Relaxed surfaces of Mn7SbAsO12 (Imma)

Miller indices refer to the conventional cell with roughly a = 6.1 Å, b = 18.8 Å, c = 8.7 Å. A slab's termination, or an adsorbate's site, needn't be the most stable one. Unless it was free, the lattice is the bulk crystal's, which may come from another functional.

A (001) slab (6 As, 42 Mn, 72 O and 6 Sb atoms, net moment 26 μB), relaxed in r2SCAN+U with the first 54 atoms held:
126
Lattice="6.1435 0 0 0 18.9703 0 0 0 27.6066" pbc="T T F"
Mn 1.536 11.255 11.367
Mn 4.608 11.255 11.367
Mn 1.536 14.217 11.367
Mn 4.608 14.217 11.367
Mn 1.536 17.191 11.367
Mn 4.608 17.191 11.367
O 3.072 3.345 11.545
O 3.072 6.14 11.538
O 0 9.679 11.589
O 0 18.774 11.586
O 0 12.737 11.67
O 0 15.715 11.657
Mn 3.072 1.392 12.414
Mn 3.072 8.086 12.414
As 3.072 4.745 12.506
Mn 0 3.162 13.341
Mn 0 6.332 13.35
O 1.366 1.463 13.523
O 4.777 1.463 13.523
O 1.659 4.747 13.462
O 4.485 4.747 13.462
O 1.365 8.027 13.521
O 4.778 8.027 13.521
Sb 0 0.002 13.566
Sb 0 9.487 13.567
O 1.366 10.949 13.61
O 4.777 10.949 13.61
O 1.365 17.512 13.612
O 4.778 17.512 13.612
O 1.659 14.232 13.671
O 4.485 14.232 13.671
Mn 0 12.647 13.792
Mn 0 15.817 13.783
As 3.072 14.23 14.627
Mn 3.072 10.877 14.719
Mn 3.072 17.571 14.719
O 0 0.194 15.544
O 0 3.251 15.463
O 0 6.23 15.476
O 0 9.289 15.547
O 3.072 12.83 15.588
O 3.072 15.625 15.594
Mn 1.536 1.77 15.766
Mn 4.608 1.77 15.766
Mn 1.536 4.732 15.766
Mn 4.608 4.732 15.766
Mn 1.536 7.706 15.766
Mn 4.608 7.706 15.766
O 0 12.83 15.943
O 0 15.625 15.937
O 3.072 0.194 15.987
O 3.072 9.289 15.985
O 3.072 3.251 16.068
O 3.072 6.23 16.055
O 0 12.832 7.117
O 0 15.655 7.102
As 0 14.249 8.003
Mn 0 11.142 8.224
Mn 0 17.348 8.206
O 1.462 14.253 8.965
O 4.682 14.253 8.965
Mn 3.072 15.841 9.044
Sb 3.072 0.12 9.148
Sb 3.072 9.371 9.142
O 1.712 11.031 9.149
O 4.431 11.031 9.149
Mn 3.072 12.634 9.051
O 1.696 17.462 9.134
O 4.448 17.462 9.134
O 1.735 1.587 9.284
O 4.408 1.587 9.284
O 1.461 4.751 9.286
O 4.682 4.751 9.286
O 1.712 7.92 9.31
O 4.432 7.92 9.31
Mn 3.072 6.29 9.448
Mn 3.072 3.193 9.457
As 0 4.742 10.181
Mn 0 1.426 10.293
Mn 0 8.027 10.322
O 3.072 9.697 11.115
O 3.072 12.761 11.115
O 3.072 15.708 11.113
O 3.072 18.76 11.118
O 0 3.361 11.183
O 0 6.117 11.195
Mn 0 10.868 16.794
Mn 0 17.582 16.799
As 0 14.23 16.892
Mn 3.072 12.653 17.714
Mn 3.072 15.821 17.717
O 1.718 11.001 17.835
O 4.426 11.001 17.835
O 1.422 14.233 17.847
O 4.722 14.233 17.847
O 1.721 17.461 17.831
O 4.422 17.461 17.831
Sb 3.072 9.512 17.98
Sb 3.072 18.953 17.981
O 1.715 1.437 18.067
O 4.428 1.437 18.067
Mn 3.072 3.133 18.142
O 1.479 4.75 18.125
O 4.664 4.75 18.125
Mn 3.072 6.363 18.128
O 1.715 8.056 18.072
O 4.428 8.056 18.072
As 0 4.744 19.08
Mn 0 1.348 19.299
Mn 0 8.124 19.289
O 0 3.316 19.939
O 0 6.169 19.946
O 3.072 10.01 19.922
O 3.072 12.718 19.916
O 3.072 15.739 19.93
O 3.072 18.439 19.92
Mn 1.457 11.237 20.023
Mn 4.687 11.237 20.023
Mn 1.451 17.215 20.019
Mn 4.692 17.215 20.019
O 0 9.947 20.146
Mn 1.485 14.223 20.061
Mn 4.659 14.223 20.061
O 0 12.687 20.239
O 0 15.762 20.225
O 0 18.495 20.158

A (132) slab (8 As, 56 Mn, 96 O and 8 Sb atoms, net moment 38 μB), relaxed in r2SCAN+U with the first 64 atoms held:
168
Lattice="10.8973 0 0 0.0873 15.1112 0 0 0 27.0404" pbc="T T F"
O 5.57 3.922 11.711
O 3.811 8.743 11.831
Mn 2.01 10.168 11.812
O 0.081 11.19 11.79
O 5.482 11.405 11.753
Mn 10.892 13.222 11.842
Mn 10.784 1.827 11.917
Mn 7.17 2.488 11.876
O 7.524 6.151 11.91
O 9.447 8.909 11.911
O 8.885 1.1 12.03
O 10.801 3.859 12.027
Mn 3.726 5.005 11.974
Sb 9.164 5.006 11.968
Mn 7.553 8.183 12.024
O 3.614 1.267 12.103
Mn 0.272 7.523 12.067
Mn 7.532 11.899 12.099
O 7.437 13.933 12.143
Mn 5.5 14.949 12.129
O 1.872 6.096 12.22
O 2.042 13.72 12.18
O 8.198 3.86 13.273
Mn 6.305 4.99 13.433
O 10.031 6.084 13.411
O 1.24 8.935 13.366
Mn 4.773 10.157 13.366
O 6.58 1.048 13.528
O 1.227 1.31 13.494
As 2.832 1.864 13.497
O 2.818 3.57 13.535
Mn 2.86 7.508 13.531
O 2.876 11.446 13.512
O 10.016 13.97 13.519
Sb 8.341 15.063 13.525
O 6.562 8.93 13.639
Mn 10.303 10.025 13.623
As 2.866 13.152 13.552
O 4.472 13.702 13.561
Mn 0.926 4.864 13.674
O 4.46 6.074 13.695
O 8.404 11.158 13.777
O 3.838 8.927 14.824
Mn 0.191 0.062 14.925
O 9.159 1.084 14.903
O 3.663 1.3 14.866
O 2.079 13.749 14.944
Mn 9.073 3.116 14.955
Mn 9.053 6.833 15.03
Mn 5.439 7.493 14.989
O 5.792 11.156 15.023
O 7.715 13.914 15.024
O 7.154 6.105 15.143
O 9.069 8.864 15.14
Mn 1.994 10.011 15.087
Sb 7.432 10.011 15.081
Mn 5.821 13.189 15.137
Mn 5.713 1.794 15.212
Mn 3.681 4.843 15.242
O 1.883 6.272 15.216
Mn 9.437 12.528 15.18
O 0.223 3.614 15.293
O 5.618 3.827 15.256
O 0.14 11.101 15.333
As 6.358 3.384 7.219
Mn 8.192 0.625 7.425
O 8.034 3.61 7.445
O 9.87 14.332 7.408
O 6.389 1.609 7.47
O 4.799 14.135 7.582
Mn 3.001 15.019 7.599
O 1.243 1.097 7.654
O 7.544 11.714 7.655
Mn 6.193 12.877 7.854
Mn 9.21 12.59 8.462
O 7.189 14.325 8.628
Sb 0.009 0.05 8.796
Mn 5.481 0.294 8.85
O 5.469 3.955 8.846
Mn 9.362 3.392 8.903
O 10.709 11.168 8.875
O 1.729 13.905 8.884
O 9.359 1.299 9.019
Mn 3.77 5.173 8.952
O 7.215 6.116 9.024
Mn 7.203 10.163 9.037
O 5.336 11.504 9.01
Mn 1.851 2.5 9.093
O 2.021 6.063 9.075
Mn 1.88 7.958 9.085
O 3.815 8.575 9.065
O 8.957 8.969 9.125
O 3.749 1.059 9.156
O 0.378 3.863 9.234
Mn 1.533 11.976 9.193
Mn 8.866 7.007 9.295
O 10.067 13.91 10.082
O 2.936 3.816 10.326
Mn 6.516 5.085 10.255
O 0.918 0.986 10.358
Mn 4.612 2.561 10.423
As 4.655 8.144 10.449
O 6.231 8.775 10.432
O 0.813 8.989 10.368
Sb 10.012 10.074 10.376
O 8.415 11.262 10.4
O 3.03 11.396 10.423
Mn 8.23 15.043 10.393
O 6.182 1.044 10.507
Mn 1.08 5.003 10.476
O 4.719 6.422 10.53
As 4.607 12.022 10.452
O 4.57 13.712 10.535
O 8.257 3.906 10.585
Mn 2.75 14.977 10.636
O 10.146 6.152 10.656
O 6.456 8.838 16.348
O 8.243 11.266 16.395
O 10.368 13.942 16.433
Mn 2.873 0.082 16.536
Mn 4.638 9.977 16.541
O 10.459 6.448 16.642
As 1.194 6.972 16.642
O 1.057 8.685 16.616
Mn 1.079 12.524 16.617
O 1.007 1.365 16.681
As 0.98 3.074 16.727
O 2.607 3.617 16.717
O 8.217 3.722 16.683
Sb 6.603 4.951 16.705
O 4.91 6.01 16.713
O 2.943 11.293 16.681
O 4.664 13.768 16.721
Mn 8.477 14.903 16.711
O 6.509 0.879 16.839
Mn 9.933 9.955 16.961
Mn 9.513 4.992 17.777
O 1.942 13.989 17.843
Mn 4.194 2.993 17.862
O 7.767 6.085 17.857
O 4.025 1.059 17.983
O 0.134 3.66 18.044
O 2.09 6.492 17.961
Mn 3.89 12.423 17.965
O 7.096 13.498 18.007
O 5.998 3.714 18.132
Mn 4.093 7.087 18.244
Mn 7.354 8.107 18.152
Mn 1.877 10.211 18.248
Sb 5.577 14.857 18.207
Mn 0.144 14.965 18.176
Mn 7.502 2.147 18.278
O 5.611 10.904 18.332
O 0.116 11.282 18.3
Mn 7.598 11.499 18.282
O 9.116 0.727 18.432
O 3.516 9.067 18.387
O 8.389 9.797 18.486
O 5.662 8.006 19.271
O 4.434 13.694 19.319
O 2.965 11.591 19.381
O 6.562 0.632 19.561
O 8.846 12.43 19.602
Mn 8.256 14.409 19.573
Sb 4.805 9.751 19.75
Mn 2.342 13.524 19.806
As 10.497 11.89 19.961
O 0.297 13.526 19.974

A (150) slab (8 As, 56 Mn, 96 O and 8 Sb atoms, net moment 44.3 μB), relaxed in r2SCAN+U with the first 62 atoms held:
168
Lattice="8.797 0 0 -4.3985 18.0515 0 0 0 27.0943" pbc="T T F"
Sb 0 -0.001 11.175
O 4.294 8.919 11.238
Mn -2.199 9.031 11.186
O 6.817 0.103 11.344
O 4.353 2.218 11.521
O -2.502 11.116 11.639
O 2.022 11.067 11.559
Mn 3.246 14.706 11.607
O 0.046 1.928 11.7
Mn 4.173 11.163 11.715
Mn 6.598 2.242 11.884
As 3.338 7.718 11.982
Mn -2.199 13.201 12.093
Mn 4.182 4.27 12.246
O 6.308 4.324 12.332
O 0.043 13.507 12.264
Mn 3.246 0.735 12.368
O 2.028 4.371 12.409
O 4.355 13.218 12.442
O -1.978 15.336 12.626
O 4.294 6.514 12.723
Mn 6.598 6.418 12.8
Sb 0 15.437 12.789
O 0.104 6.305 12.852
O 1.98 15.541 12.958
O 4.444 17.656 13.135
O 2.377 8.453 13.173
Mn 1.153 12.093 13.221
O -1.897 8.503 13.253
Mn 0.226 8.55 13.329
O -0.046 17.366 13.314
Mn 2.199 17.68 13.498
As 1.061 5.104 13.596
Mn -2.199 10.588 13.707
Mn 0.216 1.657 13.86
O 6.888 1.71 13.946
O 4.355 10.893 13.878
O 2.371 1.758 14.023
Mn -3.246 16.173 13.982
O 0.043 10.604 14.056
O -2.421 12.723 14.24
O 0.104 3.901 14.337
Mn 6.598 3.804 14.414
Sb 4.398 12.823 14.403
O 4.294 3.692 14.466
O 2.418 12.928 14.572
O -0.046 15.042 14.749
O 2.022 5.84 14.787
Mn 3.246 9.479 14.835
Mn 4.173 5.936 14.943
O 6.295 5.889 14.867
O 4.444 14.753 14.928
Mn 2.199 15.066 15.112
As 3.338 2.491 15.21
Mn 6.598 7.974 15.321
O 0.043 8.28 15.492
Mn -0.216 17.095 15.474
Mn -1.152 13.56 15.596
O 1.909 17.148 15.56
O -2.371 17.196 15.637
O 4.355 7.991 15.67
O -1.978 10.109 15.854
As 1.194 15.692 7.146
O 0.263 3.279 7.492
O 2.316 12.323 7.541
Mn 2.2 3.508 7.608
Mn 0.314 12.317 7.564
O -1.595 12.42 7.568
O 4.17 3.435 7.723
Sb -0.177 5.367 7.723
O 2.054 5.59 7.964
Mn -2.177 14.291 8.035
O 0.264 14.522 7.993
O 4.378 14.13 8.121
Mn 4.381 5.539 8.234
O 6.504 5.753 8.31
O 3.924 7.577 8.313
O -2.521 16.3 8.448
O 2.157 16.463 8.359
Mn 7.955 2.105 8.601
Mn 2.078 7.417 8.621
Mn 4.231 16.246 8.582
O 0.138 7.329 8.66
Mn 6.819 7.673 8.724
As 3.349 12.921 8.721
Mn 2.277 0.27 8.951
O 4.325 0.701 9.045
Mn 4.21 9.426 9.076
O 0.003 0.362 9.191
O 2.056 9.459 9.239
O 6.294 9.497 9.349
Mn -2.159 11.635 9.396
O 4.294 11.636 9.383
O 2.346 2.466 9.46
Sb 4.371 2.615 9.53
O 0.149 11.468 9.606
O 6.376 2.683 9.676
O -0.125 4.839 9.772
O 2.428 13.633 9.98
Mn 1.113 17.391 9.971
O 4.397 4.532 10.139
O -1.867 13.704 10.069
Mn 0.275 13.776 10.139
Mn 6.551 4.838 10.25
As 1.08 10.271 10.382
Mn -2.182 15.781 10.519
Mn 1.092 3.455 10.728
Mn 0.204 6.763 10.705
O 4.367 16.116 10.684
O 2.307 7.035 10.826
O 6.901 7.182 10.814
O 0.058 15.85 10.832
O -2.423 17.922 11.032
O 0.072 9.149 11.172
Mn 6.601 1.093 15.904
O 4.319 1.263 15.881
O 0.07 1.021 15.995
Sb -0.007 10.223 16.007
O 1.977 10.338 16.141
O 6.887 2.948 16.324
O 4.436 12.374 16.339
O 2.316 3.169 16.365
Mn 0.194 3.381 16.457
Mn 1.072 6.76 16.493
O 0.017 12.157 16.459
Mn 2.217 12.489 16.643
As -3.339 17.953 16.825
Mn 6.539 5.387 16.969
O 4.419 5.684 17.033
Mn 4.644 14.352 17.12
O 2.423 14.596 17.058
O -1.979 14.589 17.198
O -0.152 5.321 17.36
Mn 5.63 11.011 17.436
O 6.396 7.533 17.535
O 4.525 16.781 17.617
Sb 4.388 7.618 17.66
O 2.36 7.736 17.715
O 6.277 0.671 17.769
O -0.139 16.567 17.834
Mn 2.207 16.619 17.807
O 2.049 0.752 17.937
O 0.091 9.925 18.027
Mn 4.192 0.733 18.079
O 4.341 9.523 18.137
Mn 2.327 9.964 18.206
Mn 6.828 2.497 18.416
O 0.148 2.837 18.497
As -1.048 15.235 18.481
Mn 2.056 2.758 18.557
Mn -0.14 11.991 18.555
Mn -0.886 8.234 18.655
O -1.864 11.802 18.67
O 1.826 12.048 18.693
O 3.875 2.591 18.847
O 6.476 4.418 18.835
Mn 4.376 4.657 18.91
O 4.158 13.789 19.017
O 0.095 14.043 18.976
Mn 2.306 13.971 19.096
O 2.024 4.565 19.172
Sb -0.167 4.846 19.408
O 4.201 6.76 19.448
Mn 2.224 6.704 19.568
O 0.247 6.928 19.603
Mn 4.652 15.656 19.637
O 2.63 15.759 19.614
O -2.098 15.751 19.674

A (141) slab (6 As, 42 Mn, 72 O and 6 Sb atoms, net moment 32 μB), relaxed in r2SCAN+U with the first 48 atoms held:
126
Lattice="10.7298 0 0 1.6701 13.8364 0 0 0 25.4689" pbc="T T F"
O 9.106 0.96 10.876
Mn 9.806 3.053 11.079
O 10.448 5.102 11.177
O 6.288 12 11.23
O 11.582 12.036 11.196
Mn 2.704 2.312 11.255
O 5.461 4.972 11.423
Sb 0 -0.001 11.509
Mn 0.835 6.925 11.518
Sb 7.035 13.835 11.509
O 6.934 8.867 11.595
O 0.819 1.796 11.823
O 6.109 1.834 11.786
Mn 9.696 11.529 11.771
O 1.962 8.731 11.851
Mn 2.594 10.79 11.948
O 3.292 12.879 12.145
O 7.847 5.968 12.398
O 8.659 13.145 12.43
O 2.653 5.882 12.48
Mn 8.698 8.096 12.573
Mn 3.702 7.908 12.75
Mn 6.221 10.568 12.676
Mn 8.047 1.22 12.806
As 6.254 5.525 12.819
O 3.421 3.281 13.015
O 9.164 3.027 13.13
O 4.335 9.964 13.147
O 9.629 10 13.113
Mn 9.806 5.092 13.244
O 4.545 0.204 13.321
O 10.438 7.15 13.34
O 9.986 0.165 13.357
O 5.466 6.885 13.461
Mn 5.188 2.252 13.721
As 2.628 4.641 13.651
Mn 11.565 8.956 13.675
Mn 4.331 13.443 13.803
Mn 10.907 2.071 13.891
O 6.229 4.281 13.987
O 1.896 10.861 14.046
O 1.035 4.195 14.068
O 7.259 11.129 14.329
Mn 7.959 13.223 14.532
O 6.93 1.435 14.629
O 8.065 8.369 14.649
O 2.771 8.333 14.682
Mn 11.586 12.482 14.708
O 7.425 4.14 7.116
O 2.12 4.881 7.46
O 9.052 1.686 7.788
Mn 2.99 6.76 7.794
O 2.51 1.875 7.931
Mn 6.481 5.516 8.092
O 3.285 8.707 8.103
Sb 8.913 3.587 8.177
Mn 0.468 1.346 8.348
Sb 3.356 3.615 8.258
O 9.578 5.433 8.349
Mn 4.402 10.443 8.259
O 4.503 5.359 8.431
O 10.781 12.536 8.404
Mn 4.238 0.566 8.526
O 5.381 12.269 8.467
O 4.975 2.611 8.648
Mn 8.139 0.264 9.092
O 10.69 3.16 9.096
O 6.093 9.565 9.1
Mn 0.736 5.098 9.214
As 9.67 9.239 9.248
Mn 12.055 11.682 9.223
O 11.356 9.821 9.296
Mn 7.186 11.515 9.36
O 6.955 6.971 9.512
O 2.399 13.541 9.621
O 7.79 13.678 9.632
O 2.037 6.886 9.705
Mn 2.425 8.803 9.802
O 7.994 3.752 9.908
O 3.029 10.716 9.867
O 2.746 3.961 10.063
O 8.891 10.605 10.079
Mn 8.806 6.063 10.218
As 6.14 8.297 10.215
Mn 6.087 3.192 10.3
Mn 4.329 12.623 10.257
Mn 3.75 5.789 10.52
O 3.71 0.677 10.612
O 9.749 7.99 10.579
O 4.565 7.818 10.675
O 2.017 1.334 14.781
Mn 8.089 3.07 14.951
Sb 3.553 10.184 15.016
Sb 8.884 10.187 14.971
O 3.352 5.251 15.059
O 9.704 11.989 15.115
O 4.394 12.011 15.239
O 9.028 4.791 15.284
Mn 9.828 7.19 15.391
Mn 6.156 7.794 15.376
O 10.511 9.207 15.641
Mn 2.169 6.855 15.847
O 9.817 2.212 15.889
O 4.351 2.341 15.926
Mn 5.101 4.416 15.918
O 5.178 9.5 15.854
Mn 10.981 4.154 16.171
Mn 6.274 11.332 16.208
As 2.712 1.824 16.278
O 11.224 6.167 16.408
O 12.239 13.486 16.368
O 6.984 3.37 16.493
O 6 6.144 16.5
O 7.395 13.159 16.554
Mn 6.268 1.341 16.683
Mn 7.684 5.284 16.66
O 2.671 10.645 16.736
O 8.177 10.559 16.78
O 1.899 3.154 16.876
Mn 3.285 12.674 16.907
Mn 11.454 10.349 17.127
O 8.084 0.394 17.182
As 9.77 0.971 17.242
Mn 9.059 12.326 17.203
O 2.742 0.497 17.3
O 10.42 11.593 18.085

A (121) slab (6 As, 42 Mn, 72 O and 6 Sb atoms, net moment 32 μB), relaxed in r2SCAN+U with the first 55 atoms held:
126
Lattice="10.7298 0 0 -1.8474 10.7395 0 0 0 28.7153" pbc="T T F"
Mn 7.39 0.365 11.499
O -0.101 3.699 11.589
O 4.621 9.128 11.607
O -0.819 9.152 11.56
O 5.657 3.653 11.875
Mn 4.53 1.836 12.14
Mn -0.814 5.657 12.065
Mn 8.026 8.742 12.209
O 3.413 0 12.403
O 8.03 5.236 12.705
O 2.594 5.259 12.662
O 7.308 10.695 12.678
Mn 1.662 3.283 12.762
Mn 7.397 3.162 12.991
Mn 0.924 8.768 12.97
O 0.812 1.212 13.281
O 5.591 6.375 13.268
O 6.348 1.156 13.386
O 0.224 6.72 13.45
Mn 4.551 8.123 13.374
Mn 4.53 4.452 13.529
As 9.949 0.928 13.822
O 3.403 2.634 13.794
O 9.161 2.422 13.992
O 7.957 7.84 14.031
O 2.667 7.816 14.078
Mn 2.771 0.655 14.364
Sb 1.847 6.013 14.358
Sb 7.213 6.013 14.358
O 1.03 4.209 14.64
O 6.465 4.186 14.684
O 5.269 9.606 14.729
As 6.323 0.358 14.895
O 0.282 9.402 14.92
Mn -0.835 7.587 15.194
O 9.924 0.126 15.328
Mn 9.873 3.914 15.348
O 3.469 5.313 15.268
O 4.73 0.07 15.433
O 8.836 5.657 15.453
Mn 7.035 8.858 15.729
Mn 2.771 3.271 15.754
Mn 2.025 8.742 15.948
O 7.111 1.337 16.037
O 6.393 6.79 16.009
O 1.103 6.766 16.055
O 2.14 1.29 16.324
Mn 6.399 3.295 16.513
Mn -0.835 10.213 16.588
Mn 4.509 6.379 16.657
O 8.778 8.377 16.851
O 9.807 2.897 17.11
O 3.791 8.333 17.127
Mn 8.875 0.921 17.211
O 4.512 2.874 17.154
O 3.687 6.143 7.462
O 8.852 5.451 7.78
Mn 2.749 7.736 7.927
Mn 8.021 3.966 8.301
O 6.027 7.332 8.341
O 6.933 2.397 8.411
O 0.861 7.409 8.362
Mn 4.996 5.611 8.497
Mn 0.056 5.482 8.642
Mn 6.478 0.458 8.653
O 9.126 8.757 8.779
Mn 8.053 6.998 8.876
O 3.838 9.243 8.908
O 9.754 3.34 8.978
O 4.264 3.87 9.132
As 2.598 3.222 9.247
Mn 8.209 10.351 9.3
O 6.654 4.796 9.415
O 1.755 4.746 9.578
O 0.802 10.139 9.595
O 6.227 10.173 9.605
Sb 5.353 8.339 9.908
Sb 0.017 8.368 9.868
Mn 5.989 3.031 9.991
O -0.052 1.216 10.334
O -0.858 6.577 10.253
O 4.489 6.615 10.376
O 5.673 1.175 10.458
As 9.825 2.664 10.534
Mn 2.596 9.898 10.7
O 7.01 7.702 10.801
O 2.699 2.519 10.914
Mn 2.543 6.161 10.852
O 1.632 7.979 11.026
O 8.249 2.367 11.103
Mn 1.801 0.516 11.178
Mn 6.306 5.723 11.356
Mn 8.159 6.388 17.37
Mn 3.773 0.739 17.579
O 2.111 4.091 17.7
Mn 1.099 5.857 17.825
O 0.899 9.539 17.834
O 6.185 9.611 17.794
O 7.441 4.317 17.861
Mn 1.118 2.186 17.98
As 4.59 9.239 18.33
O 10.531 0.183 18.393
O -0.803 5.439 18.357
O 4.579 5.507 18.485
O 3.782 10.738 18.537
Sb 9.082 3.728 18.801
Mn 8.169 8.899 18.762
Sb 3.707 3.686 18.866
O 2.913 1.923 19.138
O 1.689 7.294 19.141
O 8.259 1.87 19.188
O 7.589 6.983 19.331
Mn 6.242 1.726 19.392
As 0.881 8.836 19.505
Mn 6.443 5.21 19.581
O -0.798 8.227 19.679
O -0.046 2.973 19.793
O 4.599 8.384 19.767
O 5.375 3.375 19.888
Mn 3.474 6.663 19.864
Mn 9.986 1.095 20.016
Mn 9.242 6.431 20.248
O 2.874 4.735 20.349
O 8.352 4.628 20.382
Mn 0.956 4.579 20.813
O -0.163 5.985 21.35

A (130) slab (6 As, 42 Mn, 72 O and 6 Sb atoms, net moment 30.1 μB), relaxed in r2SCAN+U with the first 45 atoms held:
126
Lattice="8.797 0 0 -4.3985 13.2245 0 0 0 27.3743" pbc="T T F"
Mn 1.152 7.425 11.422
As 3.338 11.962 11.546
Mn 5.551 3.282 11.679
O 4.353 6.516 12.442
Mn 2.199 1.941 12.518
O 1.978 4.142 12.514
O 2.377 12.966 12.522
O -0.043 2.279 12.61
Sb 0 4.279 12.648
Mn 4.182 8.683 12.644
O 4.294 10.975 12.558
O -1.897 13.033 12.587
Mn 0.226 13.097 12.65
O 0.046 6.278 12.686
O -2.489 8.756 12.715
O 0.104 10.804 12.734
Mn -2.199 10.901 12.657
O 6.817 4.422 12.786
Mn -2.199 6.627 12.788
O 2.028 8.821 12.777
O 4.442 2.043 12.853
Mn 3.246 5.285 13.625
As 1.061 9.821 13.75
Mn 7.644 1.142 13.883
O 0.046 4.375 14.645
O 2.421 2.001 14.718
O 2.022 10.825 14.725
Mn -2.199 13.025 14.721
O 4.442 0.139 14.813
Mn 0.216 6.543 14.847
O 0.104 8.835 14.761
O -2.502 10.892 14.79
Sb 4.399 2.139 14.851
O 4.353 4.138 14.89
O -1.909 6.615 14.918
O 4.294 8.664 14.938
Mn -2.199 8.76 14.86
Mn 4.173 10.957 14.853
O 6.379 2.281 14.99
Mn 6.598 4.487 14.991
O 2.371 6.68 14.98
O 4.355 13.127 15.056
Mn 1.152 3.144 15.828
As 3.338 7.681 15.953
Mn 1.153 12.226 16.086
As 7.592 2.895 7.154
O 1.982 8.347 8.033
Mn 4.977 8.354 7.997
O 6.697 4.079 8.056
O -1.882 8.692 8.121
O 4.587 10.409 8.124
O -0.027 2.295 8.221
O 2.569 4.044 8.204
Mn 2.157 6.134 8.166
O 0.056 6.557 8.208
O 6.64 0.038 8.334
Mn 2.206 1.903 8.315
Mn 4.6 4.022 8.328
O 0.06 10.459 8.268
Mn -2.058 11.002 8.327
O -2.645 13.014 8.329
O 4.467 1.832 8.375
O 4.387 6.432 8.406
Sb 0.053 8.512 8.359
Mn 4.181 12.48 8.372
Mn 3.024 9.674 9.176
As 5.531 0.864 9.286
Mn -1.162 5.425 9.411
O 6.41 1.917 10.322
Mn 2.172 4.061 10.327
O 2.413 6.27 10.319
O -0.01 8.635 10.308
O 0.174 13.073 10.297
O 1.895 1.933 10.397
Mn -0.252 2.016 10.421
O 4.461 4.441 10.397
Sb 4.392 6.423 10.433
O 4.344 8.438 10.36
Mn 0.21 10.885 10.384
O 6.375 6.61 10.536
O -1.904 10.89 10.487
O 4.307 12.914 10.529
Mn -2.19 13.039 10.462
O -0.053 4.21 10.644
Mn -2.214 8.81 10.624
O 2.343 10.989 10.575
O 4.37 6.667 16.822
O 4.414 2.264 16.853
O 2.409 8.698 16.931
Mn -2.269 10.866 16.924
O 6.447 4.699 17.01
Mn -2.155 6.633 16.976
O -1.897 8.576 16.958
O 4.347 11.166 17.006
O -2.433 13.05 17.04
O 6.781 0.157 17.128
O 0.036 1.954 17.05
Mn 4.169 4.407 17.144
O 0.218 6.527 17.131
O -0.081 10.945 17.12
Sb 4.372 13.182 17.074
Mn 6.652 2.351 17.155
O 2.027 4.433 17.194
Mn 0.283 8.69 17.175
Mn 3.27 1.245 18.151
As 1.178 5.541 18.198
Mn 3.363 9.963 18.48
O 6.33 6.679 18.872
O 2.286 6.514 19.002
O 0.096 4.62 19.126
O 4.536 4.836 19.116
Mn 4.333 6.657 19.053
Sb 0.024 11.078 19.069
O 4.197 13.116 19.052
Mn 0.237 2.436 19.187
O 6.938 2.396 19.206
Mn 6.58 4.485 19.163
Mn -2.241 8.765 19.178
O -0.147 9.147 19.218
Mn 6.522 0.225 19.282
O 4.529 8.557 19.259
O -1.968 11.037 19.333
O 1.934 11.189 19.334
O 0.015 13.034 19.258
O 1.962 1.551 19.589
Mn -2.723 12.855 19.786

A (110) slab (4 As, 28 Mn, 48 O and 4 Sb atoms, net moment 18 μB), relaxed in r2SCAN+U with the first 31 atoms held:
84
Lattice="8.797 0 0 -4.3985 9.9701 0 0 0 25.5516" pbc="T T F"
As 3.338 4.51 10.674
O 0.046 0.967 10.962
O 2.377 5.841 11.105
O -1.897 5.93 11.134
Mn 6.598 1.22 11.223
Mn 0.226 6.016 11.162
O 4.353 0.862 11.286
Mn 3.246 7.699 11.707
O 4.294 4.072 12.018
Mn 6.598 4.049 12.139
O -1.978 8.839 12.076
Sb 0 9.022 12.135
O 1.98 9.21 12.196
O 0.104 3.996 12.251
Mn 1.152 0.385 12.567
O 0.043 7.211 12.985
Mn 4.182 2.054 13.107
O 6.308 2.15 13.139
Mn -2.199 6.867 13.052
O 2.028 2.236 13.166
O 4.355 7.106 13.308
As 1.061 3.563 13.596
O 4.353 0.02 13.884
O 2.022 4.895 14.028
Mn 6.598 0.273 14.145
O 6.295 4.984 14.056
Mn 4.173 5.07 14.084
O -4.353 9.885 14.208
Mn 1.153 6.753 14.629
O 0.104 3.126 14.94
O -2.421 7.893 14.998
O -0.573 8.672 7.374
O 2.428 4.414 7.509
Mn -2.288 8.528 7.544
Mn 4.293 3.833 7.623
As 1.093 5.514 7.618
O 4.569 8.848 7.551
O 6.373 3.932 7.755
O 4.735 1.966 8.244
O 2.015 6.937 8.24
O -0.233 1.836 8.35
Mn 6.59 2.113 8.36
O -2.57 6.761 8.43
Mn 4.034 6.946 8.435
Mn 0.953 8.658 8.6
O -2.429 9.871 9.106
Sb 8.756 0.043 9.151
O 6.726 0.253 9.171
O 0.214 5.031 9.217
Mn -2.06 5.006 9.257
Mn 3.389 1.301 9.506
O 4.41 5.026 9.477
Mn 0.316 3.066 9.982
O 4.352 8.252 10.144
O 2.457 3.132 10.243
O 6.912 3.249 10.242
Mn -2.237 7.852 10.222
O 0.021 8.071 10.418
Mn 6.651 3.095 14.934
Sb 4.42 8.111 15.012
O 4.261 3.132 15.2
O 2.434 8.202 15.154
Mn -1.096 9.407 15.556
Mn -2.321 5.921 15.998
O 4.347 6.31 15.992
O 6.789 1.093 16.098
Mn 0.279 1.121 16.166
O 2.514 1.255 16.292
As 3.441 2.64 16.626
O 0.519 5.973 16.681
O -1.664 4.176 16.783
O 4.527 9.091 16.754
Mn 0.202 3.971 16.986
O 2.289 3.868 17.058
O 0.166 8.75 17.066
Mn 2.252 9.177 17.056
Mn 2.69 5.884 17.218
Mn 6.603 2.371 17.716
O -0.138 2.373 17.79
O -2.096 7.034 17.813
O 4.557 2.484 17.861
Mn 4.808 7.608 18.109
Sb -0.185 7.216 18.192
O 2.851 7.523 18.266
